Relaxed structures: P63/mmc Mg(0001) on P-3m1 Sb2Te(0001)

13 cells of Mg(0001) on 7 of Sb2Te(0001), with [2-750] along [5-4-10]; the film is strained by +0.8% and +0.8% in the plane and −0.2% along its normal. The learned potential PET-MAD placed the film on the substrate, for up to three pairs of terminations. DFT then relaxed up to 6 Å on each side of the interface, with the rest of the substrate held and the rest of the film rigid, and the same atoms of each slab alone.

The interface (Mg65Sb42Te21), relaxed in r2SCAN+rVV10:
128
Lattice="-2.1579 11.2126 0 -8.6315 -7.4751 0 0 0 40.96" pbc="T T F"
Te -8.631 -4.982 6.537
Te -6.473 -1.245 6.537
Te -2.158 -1.245 6.537
Te -8.631 2.493 6.537
Te -4.315 2.493 6.537
Te -6.473 6.23 6.537
Te -2.158 6.23 6.537
Sb -8.627 -2.487 8.216
Sb -4.311 -2.487 8.216
Sb -6.469 1.251 8.216
Sb -2.153 1.251 8.216
Sb -8.627 4.988 8.216
Sb -4.311 4.988 8.216
Sb -2.153 8.726 8.216
Te -6.473 -3.736 10.179
Te -8.631 0.002 10.179
Te -4.315 0.002 10.179
Te 0.001 0.002 10.179
Te -6.473 3.739 10.179
Te -2.157 3.739 10.179
Te -4.315 7.477 10.179
Sb -8.632 -4.983 12.098
Sb -6.474 -1.246 12.098
Sb -2.158 -1.246 12.098
Sb -8.632 2.492 12.098
Sb -4.316 2.492 12.098
Sb -6.474 6.229 12.098
Sb -2.158 6.229 12.098
Te -8.632 -2.492 13.789
Te -4.316 -2.492 13.789
Te -6.474 1.246 13.789
Te -2.158 1.246 13.789
Te -8.632 4.983 13.789
Te -4.316 4.983 13.789
Te -2.158 8.721 13.789
Sb -6.474 -3.737 16.34
Sb -8.632 0 16.34
Sb -4.316 0 16.34
Sb 0 0 16.34
Sb -6.474 3.738 16.34
Sb -2.158 3.737 16.34
Sb -4.316 7.475 16.34
Sb -8.629 -4.979 17.886
Sb -6.472 -1.25 17.89
Sb -2.155 -1.247 17.866
Sb -8.637 2.485 17.864
Sb -4.317 2.488 17.882
Sb -6.483 6.226 17.889
Sb -2.166 6.234 17.865
Sb -8.642 -2.482 20.04
Sb -4.304 -2.464 20.034
Sb -8.616 4.976 20.041
Sb -2.145 1.246 20.076
Sb -6.495 1.258 20.069
Sb -4.3 5.011 20.078
Sb -2.154 8.739 20.06
Sb -6.469 -3.726 21.488
Sb -4.331 0.044 21.628
Sb -6.437 3.747 21.647
Sb -8.648 0.025 21.669
Sb -2.173 3.721 21.658
Sb -4.287 7.489 21.663
Sb -2.165 11.204 21.68
Mg -2.763 1.507 24.071
Mg -5.922 1.753 24.087
Mg -9.107 2.082 24.101
Mg -4.138 4.373 24.073
Mg -2.283 6.952 24.099
Mg -3.628 9.823 24.119
Mg -8.274 -6.211 24.289
Mg -4.588 -1.14 24.285
Mg -7.706 -0.828 24.297
Mg -0.921 4.118 24.273
Mg -7.329 4.675 24.279
Mg -5.491 7.222 24.299
Mg -6.439 -3.674 24.352
Mg -2.942 -0.3 26.745
Mg -9.271 0.256 26.746
Mg -4.29 2.553 26.699
Mg -7.438 2.814 26.738
Mg -2.487 5.153 26.735
Mg -3.787 8.022 26.75
Mg -6.612 -5.495 26.836
Mg -4.78 -2.902 26.838
Mg -7.934 -2.608 26.837
Mg -6.084 -0.015 26.786
Mg -1.156 2.282 26.779
Mg -10.588 3.126 26.75
Mg -5.619 5.4 26.779
Mg -8.267 -6.259 29.352
Mg -6.441 -3.671 29.352
Mg -4.615 -1.084 29.352
Mg -7.769 -0.796 29.352
Mg -2.789 1.504 29.352
Mg -5.943 1.791 29.352
Mg -9.097 2.079 29.352
Mg -0.963 4.091 29.352
Mg -4.117 4.379 29.352
Mg -7.271 4.666 29.352
Mg -2.291 6.966 29.352
Mg -5.445 7.254 29.352
Mg -3.619 9.841 29.352
Mg -6.605 -5.493 31.941
Mg -4.779 -2.905 31.941
Mg -7.933 -2.618 31.941
Mg -2.953 -0.318 31.941
Mg -6.107 -0.03 31.941
Mg -9.261 0.257 31.941
Mg -1.127 2.27 31.941
Mg -4.281 2.557 31.941
Mg -7.435 2.845 31.941
Mg -10.589 3.132 31.941
Mg -2.455 5.145 31.941
Mg -5.609 5.432 31.941
Mg -3.783 8.02 31.941
Mg -8.266 -6.258 34.547
Mg -6.44 -3.671 34.547
Mg -4.614 -1.083 34.547
Mg -7.768 -0.796 34.547
Mg -2.788 1.504 34.547
Mg -5.942 1.792 34.547
Mg -9.096 2.079 34.547
Mg -0.962 4.092 34.547
Mg -4.116 4.379 34.547
Mg -7.27 4.667 34.547
Mg -2.29 6.967 34.547
Mg -5.444 7.254 34.547
Mg -3.618 9.842 34.547

The strained slab of P63/mmc Mg(0001) alone (Mg65), relaxed in r2SCAN+rVV10:
65
Lattice="-2.1579 11.2126 0 -8.6315 -7.4751 0 0 0 24" pbc="T T F"
Mg -8.27 -6.261 6.81
Mg -6.439 -3.676 6.808
Mg -4.617 -1.088 6.808
Mg -7.771 -0.802 6.811
Mg -2.792 1.5 6.807
Mg -5.947 1.786 6.81
Mg -9.1 2.074 6.809
Mg -0.964 4.083 6.806
Mg -4.119 4.373 6.81
Mg -7.274 4.661 6.81
Mg -2.292 6.96 6.808
Mg -5.446 7.249 6.808
Mg -3.62 9.836 6.808
Mg -6.607 -5.496 9.415
Mg -4.782 -2.908 9.415
Mg -7.935 -2.621 9.413
Mg -2.955 -0.322 9.414
Mg -6.109 -0.033 9.416
Mg -9.262 0.255 9.416
Mg -1.131 2.266 9.416
Mg -4.284 2.554 9.415
Mg -7.437 2.842 9.415
Mg -10.59 3.129 9.414
Mg -2.456 5.141 9.415
Mg -5.612 5.428 9.415
Mg -3.784 8.016 9.415
Mg -8.269 -6.267 11.999
Mg -6.444 -3.679 11.999
Mg -4.618 -1.091 11.999
Mg -7.771 -0.804 11.999
Mg -2.792 1.496 11.999
Mg -5.946 1.784 11.999
Mg -9.099 2.071 11.999
Mg -0.966 4.083 11.999
Mg -4.12 4.371 11.999
Mg -7.274 4.659 11.999
Mg -2.294 6.959 11.999
Mg -5.448 7.246 11.999
Mg -3.622 9.834 11.999
Mg -6.608 -5.501 14.587
Mg -4.782 -2.913 14.587
Mg -7.936 -2.626 14.587
Mg -2.956 -0.326 14.587
Mg -6.11 -0.038 14.587
Mg -9.264 0.25 14.587
Mg -1.13 2.262 14.587
Mg -4.284 2.55 14.587
Mg -7.438 2.837 14.587
Mg -10.592 3.125 14.587
Mg -2.458 5.137 14.587
Mg -5.612 5.425 14.587
Mg -3.786 8.012 14.587
Mg -8.269 -6.266 17.194
Mg -6.443 -3.678 17.194
Mg -4.617 -1.091 17.194
Mg -7.771 -0.803 17.194
Mg -2.791 1.497 17.194
Mg -5.945 1.784 17.194
Mg -9.098 2.072 17.194
Mg -0.965 4.084 17.194
Mg -4.119 4.372 17.194
Mg -7.273 4.659 17.194
Mg -2.293 6.959 17.194
Mg -5.447 7.247 17.194
Mg -3.621 9.834 17.194

The interface (Mg65Sb42Te21), relaxed in r2SCAN+rVV10:
128
Lattice="-2.1579 11.2126 0 -8.6315 -7.4751 0 0 0 43.2" pbc="T T F"
Sb -8.627 -7.472 7.588
Sb -6.469 -3.735 7.588
Sb -8.627 0.003 7.588
Sb -4.311 0.003 7.588
Sb -6.469 3.74 7.588
Sb -2.154 3.74 7.588
Sb -4.311 7.478 7.588
Sb -8.626 -4.976 9.103
Sb -6.468 -1.238 9.103
Sb -2.152 -1.238 9.103
Sb -8.626 2.5 9.103
Sb -4.31 2.5 9.103
Sb -6.468 6.237 9.103
Sb -2.152 6.237 9.103
Sb -8.635 -2.494 11.405
Sb -4.319 -2.494 11.405
Sb -6.477 1.243 11.405
Sb -2.162 1.243 11.405
Sb -8.635 4.981 11.405
Sb -4.319 4.981 11.405
Sb -2.162 8.718 11.405
Sb -6.474 -3.737 12.919
Sb -8.632 0 12.919
Sb -4.316 0 12.919
Sb 0 0 12.919
Sb -6.474 3.738 12.919
Sb -2.158 3.737 12.919
Sb -4.316 7.475 12.919
Te -8.632 -4.983 15.469
Te -6.474 -1.246 15.469
Te -2.158 -1.246 15.469
Te -8.632 2.492 15.469
Te -4.316 2.492 15.469
Te -6.474 6.229 15.469
Te -2.158 6.229 15.469
Sb -8.632 -2.492 17.16
Sb -4.316 -2.492 17.16
Sb -6.474 1.246 17.16
Sb -2.158 1.246 17.16
Sb -8.632 4.983 17.16
Sb -4.316 4.983 17.16
Sb -2.158 8.721 17.16
Te -6.462 -3.734 19.143
Te -8.631 0.005 19.139
Te -4.302 0.011 19.121
Te -10.783 3.723 19.117
Te -6.474 3.731 19.15
Te -2.155 3.734 19.142
Te -4.322 7.475 19.12
Sb -2.157 -1.233 20.941
Sb -8.611 -5.005 21.023
Sb -6.47 -1.2 21.031
Sb -8.643 2.471 21.033
Sb -2.202 6.223 21.03
Sb -6.486 6.264 21.037
Sb -4.295 2.502 21.055
Te -8.624 -2.502 22.661
Te -4.259 -2.488 22.865
Te -2.154 1.182 22.88
Te -6.471 1.289 22.938
Te -8.577 4.948 22.89
Te -2.186 8.714 22.895
Te -4.341 4.931 22.958
Mg -4.377 8.077 25.21
Mg -2.578 10.73 25.248
Mg -3.602 -0.251 25.25
Mg -4.887 2.65 25.282
Mg -8.027 2.925 25.287
Mg -6.24 5.5 25.303
Mg -7.264 -5.381 25.504
Mg -5.432 -2.864 25.481
Mg -8.536 -2.54 25.533
Mg -6.708 -0.009 25.504
Mg -9.806 0.321 25.461
Mg -1.747 2.402 25.481
Mg -3.003 5.24 25.493
Mg -2.058 -1.302 27.856
Mg -3.417 1.56 27.926
Mg -6.553 1.876 27.945
Mg -9.696 2.182 27.918
Mg -4.719 4.438 27.946
Mg -7.86 4.739 27.948
Mg -6.015 7.31 27.926
Mg -7.043 -3.603 28.035
Mg -5.196 -1.021 27.979
Mg -8.376 -0.719 28.026
Mg -0.257 1.27 27.976
Mg -1.566 4.158 28.029
Mg -2.89 7.064 27.962
Mg -7.211 -5.422 30.545
Mg -5.385 -2.835 30.545
Mg -8.539 -2.547 30.545
Mg -3.559 -0.247 30.545
Mg -6.713 0.04 30.545
Mg -9.867 0.328 30.545
Mg -1.734 2.341 30.545
Mg -4.887 2.628 30.545
Mg -8.041 2.916 30.545
Mg -3.061 5.215 30.545
Mg -6.215 5.503 30.545
Mg -4.389 8.091 30.545
Mg -2.563 10.678 30.545
Mg -8.87 -6.188 33.134
Mg -7.044 -3.6 33.134
Mg -2.064 -1.3 33.134
Mg -5.218 -1.013 33.134
Mg -8.372 -0.725 33.134
Mg -3.392 1.575 33.134
Mg -6.546 1.862 33.134
Mg -9.7 2.15 33.134
Mg -1.566 4.162 33.134
Mg -4.72 4.45 33.134
Mg -7.874 4.737 33.134
Mg -2.894 7.037 33.134
Mg -6.048 7.325 33.134
Mg -7.211 -5.421 35.74
Mg -5.385 -2.834 35.74
Mg -8.539 -2.546 35.74
Mg -3.559 -0.246 35.74
Mg -6.713 0.042 35.74
Mg -9.867 0.329 35.74
Mg -1.734 2.342 35.74
Mg -4.887 2.629 35.74
Mg -8.041 2.917 35.74
Mg -3.062 5.217 35.74
Mg -6.215 5.504 35.74
Mg -4.389 8.091 35.74
Mg -2.563 10.679 35.74
